Relaxed structures: Pca21 HfO2(110) on I-42d CuGaS2(110)

2 cells of HfO2(110) on 2 of CuGaS2(110), with [1-10] along [1-10]; the film is strained by +3.9% and +3.6% in the plane and −2.1% along its normal. The learned potential PET-MAD placed the film on the substrate, for up to three pairs of terminations. DFT then relaxed up to 6 Å on each side of the interface, with the rest of the substrate held and the rest of the film rigid, and the same atoms of each slab alone.

The interface (24 Cu, 24 Ga, 40 Hf, 80 O and 48 S atoms), relaxed in r2SCAN+rVV10:
216
Lattice="4.3727 6.0972 0 -8.5019 6.0972 0 0 0 53.76" pbc="T T F"
S -3.189 2.337 7.305
S -5.254 8.434 7.305
S -7.486 5.406 7.629
S -1.048 5.406 7.629
Ga -5.573 6.471 8.15
Ga 0.864 6.471 8.15
Cu -1.369 3.237 8.158
Cu -3.434 9.334 8.158
Cu -6.149 8.968 9.326
Cu 0.289 8.968 9.326
S 0.088 2.283 9.537
S -4.242 5.25 9.504
S 2.195 5.25 9.504
Ga -2.126 6.092 9.502
Ga 4.312 6.092 9.502
S -1.976 8.38 9.537
S -3.174 2.287 11.37
Ga -1.013 3.061 11.381
S -7.455 5.346 11.388
S -1.018 5.346 11.388
Cu -5.294 6.093 11.366
Cu 1.143 6.093 11.366
S -5.239 8.384 11.37
Ga -3.078 9.158 11.381
Cu 0 0 13.257
S 0.029 2.285 13.258
Ga -4.251 3.049 13.257
Ga 2.186 3.049 13.257
S -4.22 5.337 13.255
S 2.218 5.337 13.255
Cu -2.065 6.097 13.257
S -2.035 8.382 13.258
S -3.187 2.288 15.134
Cu -1.032 3.049 15.133
S -1.003 5.334 15.131
Ga -5.283 6.097 15.133
Ga 1.154 6.097 15.133
S -5.252 8.385 15.134
Cu -3.097 9.146 15.133
S -3.067 11.431 15.131
Ga 0 0 17.008
S 0.031 2.288 17.006
Cu -4.251 3.049 17.008
Cu 2.186 3.049 17.008
S -4.221 5.334 17.01
S 2.216 5.334 17.01
Ga -2.065 6.097 17.008
S -2.033 8.385 17.006
Ga -1.032 3.049 18.884
S -7.438 5.337 18.886
S -1.001 5.337 18.886
Cu -5.283 6.097 18.884
Cu 1.154 6.097 18.884
S -5.254 8.382 18.882
S 1.183 8.382 18.882
Ga -3.097 9.146 18.884
Cu 0 0 20.76
S 0.029 2.285 20.762
Ga -4.251 3.049 20.76
Ga 2.186 3.049 20.76
S -4.22 5.337 20.758
S 2.218 5.337 20.758
Cu -2.065 6.097 20.76
S -2.035 8.382 20.762
S -3.187 2.288 22.637
Cu -1.032 3.049 22.636
S -1.003 5.334 22.634
Ga -5.283 6.097 22.636
Ga 1.154 6.097 22.636
S -5.252 8.385 22.637
Cu -3.097 9.146 22.636
S -3.067 11.431 22.634
S 0.067 2.285 24.469
S -4.217 5.339 24.509
S 2.255 5.272 24.464
Ga -8.494 6.1 24.523
Ga -2.064 6.104 24.507
S -2.06 8.389 24.498
Cu 0.078 9.16 24.497
Cu -6.25 9.072 24.615
Cu 1.161 6.133 26.234
Ga -1.1 3.058 26.264
S -0.958 5.332 26.36
S -7.396 5.357 26.41
Cu -5.231 6.076 26.411
S 1.157 8.374 26.356
Ga -3.104 9.197 26.361
S -5.237 8.349 26.565
Cu -2.299 6.145 27.95
S -0.034 2.213 28.064
S 2.282 5.471 28.095
S -1.927 8.359 28.131
Ga 2.002 3.256 28.242
S -4.236 5.106 28.231
Ga 0.31 8.92 28.435
Cu -3.976 11.425 28.439
O 0.898 7.934 29.932
O 1.749 3.173 30.096
O -3.352 10.76 30.141
O -2.468 6.607 30.299
O -0.078 5.066 30.536
Hf 1.721 6.064 30.507
O -4.456 8.112 30.508
Hf -0.309 2.956 30.579
Hf -4.487 6.016 30.607
Hf -2.566 8.9 30.637
O -0.793 0.954 30.852
O -5.07 3.948 30.889
O -2.033 3.709 31.405
O -6.259 6.667 31.469
Hf -1.42 5.875 31.874
Hf -5.726 8.892 31.899
Hf -3.616 11.794 31.923
Hf -3.765 2.79 32.011
O 2.659 4.929 32.051
O 0.649 2.79 32.334
O 0.777 6.794 32.263
O -1.52 7.995 32.254
O -3.571 5.74 32.383
O -3.557 9.683 32.376
O -0.39 0.548 33.642
O -4.622 3.649 33.692
O -1.047 4.935 33.69
O -5.359 7.958 33.688
O -2.341 2.325 33.88
O -6.611 5.32 33.894
Hf 1.95 6.077 33.95
Hf -2.312 9.109 34
Hf -0.343 2.967 34.11
Hf -4.611 5.995 34.113
O 1.532 4.136 34.493
O -2.766 7.178 34.542
O 0.278 6.901 35.03
O -3.988 9.936 35.07
Hf -3.566 2.93 35.475
Hf -7.817 5.979 35.475
Hf -1.416 5.867 35.587
Hf -5.667 8.916 35.587
O 0.651 2.012 35.694
O -3.6 5.06 35.694
O 2.932 6.068 35.847
O -1.319 9.116 35.847
O -1.367 3.703 35.874
O -5.618 6.752 35.874
O 1.919 3.789 37.222
O -2.332 6.838 37.222
O 1.166 8.109 37.249
O -3.085 11.157 37.249
O -0.081 5.467 37.405
O -4.332 8.515 37.405
Hf -0.148 3.15 37.51
Hf -4.399 6.199 37.51
Hf 1.947 6.131 37.619
Hf -2.304 9.18 37.619
O -0.589 1.214 38.056
O -4.84 4.262 38.056
O -1.822 3.972 38.581
O -6.073 7.021 38.581
Hf -1.291 6.103 39.015
Hf -5.542 9.151 39.015
Hf -3.514 2.943 39.127
Hf -7.765 5.991 39.127
O 2.926 5.184 39.234
O -1.325 8.233 39.234
O 0.835 3.143 39.387
O -3.416 6.191 39.387
O 0.908 6.875 39.414
O -3.342 9.924 39.414
O -0.179 0.864 40.763
O -4.43 3.913 40.763
O -0.932 5.184 40.79
O -5.183 8.232 40.79
O -2.179 2.542 40.945
O -6.43 5.59 40.945
Hf 2.127 6.322 41.05
Hf -2.124 9.371 41.05
Hf -0.151 3.206 41.159
Hf -4.402 6.255 41.159
O 1.686 4.386 41.596
O -2.565 7.435 41.596
O 0.454 7.146 42.13
O -3.797 10.195 42.13
Hf -3.389 3.23 42.496
Hf -7.64 6.279 42.496
Hf -1.239 6.08 42.642
Hf -5.49 9.128 42.642
O 0.874 2.255 42.738
O -3.377 5.304 42.738
O -1.164 3.951 42.994
O 3.105 6.353 42.957
O -5.415 6.999 42.994
O -1.146 9.402 42.957
O -2.953 2.315 44.278
O 2.146 4.081 44.285
O -7.204 5.364 44.278
O -2.105 7.129 44.285
O 0.08 5.697 44.49
O -4.171 8.746 44.49
Hf 0.029 3.46 44.827
Hf 2.096 6.381 44.76
Hf -4.222 6.508 44.827
Hf -2.155 9.43 44.76
O -0.399 1.488 45.18
O -4.65 4.537 45.18
Hf -3.407 3.095 45.992
O -1.591 4.173 45.974
Hf -7.658 6.143 45.992
Hf -1.154 6.494 45.989
O -5.842 7.222 45.974
Hf -5.405 9.542 45.989
O 3.179 5.481 46.215
O -1.072 8.53 46.215
O 1.178 3.409 46.487
O -3.073 6.457 46.487
O 0.996 7.207 46.47
O -3.255 10.256 46.47

The strained slab of Pca21 HfO2(110) alone (40 Hf and 80 O atoms), relaxed in r2SCAN+rVV10:
120
Lattice="4.3727 6.0972 0 -8.5019 6.0972 0 0 0 30.24" pbc="T T F"
O 1.629 3.566 6.977
O -2.622 6.615 6.977
O 1.046 7.685 6.961
O -3.205 10.733 6.961
O -0.274 5.123 7.24
O -4.525 8.172 7.24
Hf -0.264 2.975 7.446
Hf -4.515 6.024 7.446
O -0.694 0.912 7.494
O -4.944 3.961 7.494
Hf 1.62 5.863 7.461
Hf -2.631 8.911 7.461
O -2.019 3.694 8.259
O -6.27 6.743 8.259
Hf 0.629 8.75 8.633
Hf -3.622 11.798 8.633
Hf -1.494 5.855 8.678
Hf -5.745 8.903 8.678
O 2.766 4.936 8.963
O -1.485 7.984 8.963
O 0.619 2.797 9.163
O -3.632 5.846 9.163
O 0.719 6.564 9.165
O -3.532 9.612 9.165
O -0.341 0.575 10.448
O -4.592 3.624 10.448
O -1.136 4.913 10.485
O -5.387 7.962 10.485
O -2.335 2.241 10.702
O -6.585 5.29 10.702
Hf 1.99 6.056 10.798
Hf -2.261 9.105 10.798
Hf -0.369 2.923 10.944
Hf -4.62 5.972 10.944
O 1.511 4.121 11.318
O -2.74 7.169 11.318
O 0.281 6.873 11.863
O -3.97 9.922 11.863
Hf -3.554 2.913 12.278
Hf -7.805 5.962 12.278
Hf -1.405 5.85 12.39
Hf -5.656 8.899 12.39
O 0.663 1.994 12.497
O -3.588 5.043 12.497
O 2.944 6.051 12.65
O -1.307 9.099 12.65
O -1.355 3.686 12.677
O -5.606 6.734 12.677
O 1.931 3.772 14.025
O -2.32 6.821 14.025
O 1.178 8.091 14.052
O -3.073 11.14 14.052
O -0.07 5.45 14.207
O -4.321 8.498 14.207
Hf -0.136 3.133 14.312
Hf -4.387 6.182 14.312
Hf 1.959 6.114 14.422
Hf -2.292 9.162 14.422
O -0.577 1.196 14.859
O -4.828 4.245 14.859
O -1.81 3.955 15.383
O -6.061 7.004 15.383
Hf -1.279 6.085 15.818
Hf -5.53 9.134 15.818
Hf -3.502 2.925 15.93
Hf -7.753 5.974 15.93
O 2.938 5.167 16.037
O -1.313 8.215 16.037
O 0.847 3.126 16.19
O -3.404 6.174 16.19
O 0.92 6.858 16.217
O -3.331 9.907 16.217
O -0.167 0.847 17.565
O -4.418 3.896 17.565
O -0.92 5.167 17.592
O -5.171 8.215 17.592
O -2.167 2.525 17.747
O -6.418 5.573 17.747
Hf 2.139 6.305 17.852
Hf -2.112 9.354 17.852
Hf -0.139 3.189 17.962
Hf -4.39 6.237 17.962
O 1.698 4.369 18.399
O -2.553 7.418 18.399
O 0.466 7.129 18.933
O -3.785 10.177 18.933
Hf -3.377 3.213 19.299
Hf -7.628 6.261 19.299
Hf -1.228 6.062 19.445
Hf -5.479 9.111 19.445
O 0.886 2.238 19.541
O -3.365 5.287 19.541
O -1.153 3.933 19.796
O 3.117 6.336 19.76
O -5.404 6.982 19.796
O -1.134 9.384 19.76
O -2.942 2.298 21.081
O 2.158 4.064 21.088
O -7.192 5.347 21.081
O -2.093 7.112 21.088
O 0.091 5.68 21.292
O -4.16 8.728 21.292
Hf 0.041 3.443 21.629
Hf 2.108 6.364 21.562
Hf -4.21 6.491 21.629
Hf -2.143 9.413 21.562
O -0.388 1.471 21.983
O -4.638 4.52 21.983
Hf -3.395 3.077 22.795
O -1.579 4.156 22.776
Hf -7.646 6.126 22.795
Hf -1.142 6.476 22.792
O -5.83 7.205 22.776
Hf -5.393 9.525 22.792
O 3.191 5.464 23.017
O -1.06 8.513 23.017
O 1.19 3.392 23.29
O -3.061 6.44 23.29
O 1.008 7.19 23.273
O -3.243 10.239 23.273

The interface (24 Cu, 24 Ga, 40 Hf, 80 O and 48 S atoms), relaxed in r2SCAN+rVV10:
216
Lattice="4.3727 6.0972 0 -8.5019 6.0972 0 0 0 53.76" pbc="T T F"
S -3.189 2.337 7.091
S -5.254 8.434 7.091
S -7.486 5.406 7.415
S -1.048 5.406 7.415
Cu -1.369 3.237 7.944
Ga -5.573 6.471 7.936
Ga 0.864 6.471 7.936
Cu -3.434 9.334 7.944
Cu -6.149 8.968 9.113
Cu 0.289 8.968 9.113
S 0.088 2.283 9.323
S -4.242 5.25 9.291
S 2.195 5.25 9.291
Ga -2.126 6.092 9.288
Ga 4.312 6.092 9.288
S -1.976 8.38 9.323
S -3.174 2.287 11.157
Ga -1.013 3.061 11.167
S -7.455 5.346 11.174
S -1.018 5.346 11.174
Cu -5.294 6.093 11.152
Cu 1.143 6.093 11.152
S -5.239 8.384 11.157
Ga -3.078 9.158 11.167
Cu 0 0 13.043
S 0.029 2.285 13.045
Ga -4.251 3.049 13.043
Ga 2.186 3.049 13.043
S -4.22 5.337 13.041
S 2.218 5.337 13.041
Cu -2.065 6.097 13.043
S -2.035 8.382 13.045
S -3.187 2.288 14.921
Cu -1.032 3.049 14.919
S -1.003 5.334 14.917
Ga -5.283 6.097 14.919
Ga 1.154 6.097 14.919
S -5.252 8.385 14.921
Cu -3.097 9.146 14.919
S -3.067 11.431 14.917
Ga 0 0 16.795
S 0.031 2.288 16.793
Cu -4.251 3.049 16.795
Cu 2.186 3.049 16.795
S -4.221 5.334 16.796
S 2.216 5.334 16.796
Ga -2.065 6.097 16.795
S -2.033 8.385 16.793
Ga -1.032 3.049 18.671
S -7.438 5.337 18.672
S -1.001 5.337 18.672
Cu -5.283 6.097 18.671
Cu 1.154 6.097 18.671
S -5.254 8.382 18.669
S 1.183 8.382 18.669
Ga -3.097 9.146 18.671
Cu 0 0 20.546
S 0.029 2.285 20.548
Ga -4.251 3.049 20.546
Ga 2.186 3.049 20.546
S -4.22 5.337 20.544
S 2.218 5.337 20.544
Cu -2.065 6.097 20.546
S -2.035 8.382 20.548
S -3.187 2.288 22.424
Cu -1.032 3.049 22.422
S -1.003 5.334 22.42
Ga -5.283 6.097 22.422
Ga 1.154 6.097 22.422
S -5.252 8.385 22.424
Cu -3.097 9.146 22.422
S -3.067 11.431 22.42
S 0.029 2.277 24.261
Cu 2.176 3.057 24.301
S -4.203 5.314 24.265
S 2.218 5.341 24.303
Ga -2.057 6.096 24.298
S -2.02 8.382 24.3
Ga -4.129 12.187 24.308
Cu 0.149 9.12 24.358
Ga -1.067 3.068 26.09
S -0.938 5.338 26.141
Cu -5.298 6.194 26.055
Ga -3.162 9.124 26.129
S -7.392 5.318 26.18
Cu 1.207 6.109 26.208
S -5.312 8.45 26.211
S 1.161 8.385 26.307
S -4.114 5.407 27.823
S 0.106 2.242 27.873
S -2.059 8.407 28.05
S 2.284 5.417 28.088
Cu -8.38 6.033 28.059
Cu -1.876 6.062 28.108
Ga -4.333 3.22 28.151
Ga 2.249 3.169 28.28
O -4.853 8.487 29.332
O -0.501 5.251 29.479
O 0.503 8.53 29.847
Hf -5.051 6.402 30.03
Hf 0.978 6.508 30.05
Hf -3.232 9.675 30.106
O -3.632 11.636 30.052
O 1.266 3.243 30.233
Hf -0.686 3.274 30.189
O -5.639 4.434 30.343
O -1.486 1.371 30.392
O -3.196 6.497 30.366
O 1.905 5.469 31.599
O -2.3 8.616 31.614
O -1.631 4.294 31.675
O -5.833 7.338 31.657
Hf 3.923 6.247 31.754
O -0.29 6.933 31.844
Hf -0.286 9.29 31.79
O -4.531 9.957 31.84
Hf 1.987 3.23 32.097
Hf -2.296 6.279 32.084
O 0.022 2.196 32.277
O -4.183 5.126 32.435
O -2.969 2.353 32.937
O -7.219 5.408 32.947
Hf 0.927 6.322 33.444
Hf -1.304 3.373 33.54
Hf -5.535 6.384 33.515
Hf -3.306 9.371 33.45
O 0.949 4.177 33.682
O 3.033 6.274 33.745
O -3.293 7.235 33.67
O -5.558 8.541 33.848
O -1.212 9.295 33.756
O -1.296 5.498 33.861
O -0.362 2.4 35.168
O -4.613 5.449 35.168
O 0.512 7.226 35.195
O -3.738 10.275 35.195
O -2.613 3.771 35.35
O -6.864 6.82 35.35
Hf 1.705 3.039 35.455
Hf -2.546 6.088 35.455
Hf 3.983 6.156 35.565
Hf -0.268 9.204 35.565
O 2.146 4.976 36.002
O -2.105 8.024 36.002
O -0.872 5.266 36.526
O -5.123 8.314 36.526
Hf -1.403 3.135 36.961
Hf -5.654 6.184 36.961
Hf 0.82 6.295 37.073
Hf -3.431 9.344 37.073
O -1.37 1.005 37.18
O -5.621 4.054 37.18
O 0.722 3.046 37.333
O -3.529 6.095 37.333
O 0.77 8.46 37.36
O -3.481 11.508 37.36
O -1.763 4.054 38.735
O 1.736 5.325 38.708
O -6.014 7.103 38.735
O -2.516 8.373 38.708
O -0.515 6.696 38.89
O -4.766 9.745 38.89
Hf 3.802 5.964 38.995
Hf -0.449 9.013 38.995
Hf 1.708 2.983 39.105
Hf -2.543 6.032 39.105
O -0.129 1.803 39.542
O -4.38 4.852 39.542
O 1.225 8.191 40.067
O -3.026 11.239 40.067
Hf 0.694 6.06 40.501
Hf -3.557 9.109 40.501
Hf -1.455 3.123 40.613
Hf -5.706 6.171 40.613
O 0.728 3.93 40.72
O -3.523 6.979 40.72
O -1.505 5.287 40.9
O 2.82 5.971 40.873
O -5.756 8.336 40.9
O -1.431 9.02 40.873
O -0.482 2.185 42.217
O -4.733 5.234 42.217
O 0.258 6.911 42.302
O -3.993 9.96 42.302
O -2.771 3.466 42.411
O -7.022 6.514 42.411
Hf 1.54 2.816 42.534
Hf -2.711 5.864 42.534
Hf 3.863 5.809 42.583
Hf -0.388 8.857 42.583
O 1.906 4.705 43.165
O -2.345 7.754 43.165
O -1.162 5.002 43.81
O -5.412 8.051 43.81
Hf -1.529 2.774 44.011
Hf -5.78 5.822 44.011
O 2.937 6.791 44.182
O -1.314 9.84 44.182
O 0.583 2.662 44.407
O -3.668 5.71 44.407
Hf 0.592 6.039 44.368
Hf -3.659 9.088 44.368
O 0.671 8.153 44.468
O -3.58 11.202 44.468
O -1.626 3.472 45.843
O -5.877 6.521 45.843
Hf -2.488 5.183 45.898
Hf 3.513 5.697 45.894
Hf -6.739 8.232 45.898
Hf -0.738 8.745 45.894
O 1.553 5.641 46.037
O -0.962 6.616 45.96
O -2.697 8.69 46.037
O -5.213 9.665 45.96
O 0.176 1.078 46.718
O -4.075 4.126 46.718

The strained slab of Pca21 HfO2(110) alone (40 Hf and 80 O atoms), relaxed in r2SCAN+rVV10:
120
Lattice="4.3727 6.0972 0 -8.5019 6.0972 0 0 0 30.72" pbc="T T F"
O -0.022 5.251 6.677
O -4.277 8.291 6.685
O 0.495 8.576 7.37
O -3.76 11.621 7.37
O -1.371 1.485 7.468
Hf -0.529 3.413 7.465
O -5.626 4.529 7.468
Hf -4.778 6.451 7.476
Hf 1.05 6.697 7.508
Hf -3.206 9.741 7.509
O 1.357 3.116 7.563
O -2.888 6.16 7.562
O 2.052 5.54 8.928
O -2.2 8.586 8.928
O -1.362 4.341 8.989
Hf 4.035 6.302 9.033
O -5.621 7.388 8.991
Hf -0.217 9.35 9.032
O -0.177 6.89 9.214
O -4.43 9.935 9.216
Hf 2.068 3.256 9.387
Hf -2.179 6.306 9.386
O 0.109 2.175 9.628
O -4.147 5.229 9.618
O -2.886 2.417 10.225
O -7.138 5.463 10.226
Hf 1.049 6.319 10.806
Hf -3.203 9.366 10.807
Hf -1.218 3.376 10.858
Hf -5.472 6.426 10.859
O 1.025 4.21 10.996
O -3.227 7.257 10.995
O 3.107 6.313 11.095
O -1.144 9.362 11.095
O -1.278 5.5 11.179
O -5.528 8.549 11.181
O -0.297 2.426 12.495
O -4.548 5.475 12.495
O 0.578 7.253 12.522
O -3.673 10.301 12.522
O -2.547 3.797 12.677
O -6.798 6.846 12.677
Hf 1.77 3.065 12.782
Hf -2.481 6.114 12.782
Hf 4.048 6.182 12.892
Hf -0.203 9.23 12.892
O 2.211 5.002 13.329
O -2.04 8.05 13.329
O -0.807 5.292 13.854
O -5.058 8.341 13.854
Hf -1.338 3.161 14.288
Hf -5.589 6.21 14.288
Hf 0.885 6.321 14.4
Hf -3.366 9.37 14.4
O -1.304 1.031 14.507
O -5.555 4.08 14.507
O 0.787 3.073 14.66
O -3.463 6.121 14.66
O 0.836 8.486 14.687
O -3.415 11.535 14.687
O 1.801 5.351 16.035
O -2.45 8.4 16.035
O -1.697 4.08 16.062
O -5.948 7.129 16.062
O -0.45 6.722 16.218
O -4.701 9.771 16.218
Hf 3.868 5.99 16.323
Hf -0.383 9.039 16.323
Hf 1.773 3.009 16.432
Hf -2.478 6.058 16.432
O -0.064 1.829 16.869
O -4.315 4.878 16.869
O 1.291 8.217 17.394
O -2.96 11.265 17.394
Hf 0.76 6.086 17.828
Hf -3.491 9.135 17.828
Hf -1.39 3.149 17.94
Hf -5.641 6.198 17.94
O 0.793 3.956 18.047
O -3.458 7.005 18.047
O -1.44 5.314 18.227
O 2.885 5.997 18.2
O -5.69 8.362 18.227
O -1.366 9.046 18.2
O -0.416 2.211 19.544
O -4.667 5.26 19.544
O 0.323 6.938 19.629
O -3.928 9.986 19.629
O -2.705 3.492 19.738
O -6.956 6.54 19.738
Hf 1.606 2.842 19.861
Hf 3.929 5.835 19.91
Hf -2.645 5.891 19.861
Hf -0.322 8.883 19.91
O 1.972 4.731 20.492
O -2.279 7.78 20.492
O -1.096 5.028 21.138
O -5.347 8.077 21.138
Hf -1.463 2.8 21.338
Hf -5.714 5.849 21.338
O 3.003 6.818 21.509
O -1.248 9.866 21.509
O 0.648 2.688 21.735
O -3.603 5.737 21.735
Hf 0.658 6.066 21.695
Hf -3.593 9.114 21.695
O 0.737 8.179 21.795
O -3.514 11.228 21.795
O -1.561 3.498 23.17
Hf -2.422 5.209 23.225
Hf 3.578 5.723 23.221
O -5.811 6.547 23.17
Hf -6.673 8.258 23.225
Hf -0.673 8.772 23.221
O -0.896 6.642 23.287
O -5.147 9.691 23.287
O 1.619 5.668 23.364
O -2.632 8.716 23.364
O 0.241 1.104 24.045
O -4.01 4.152 24.045
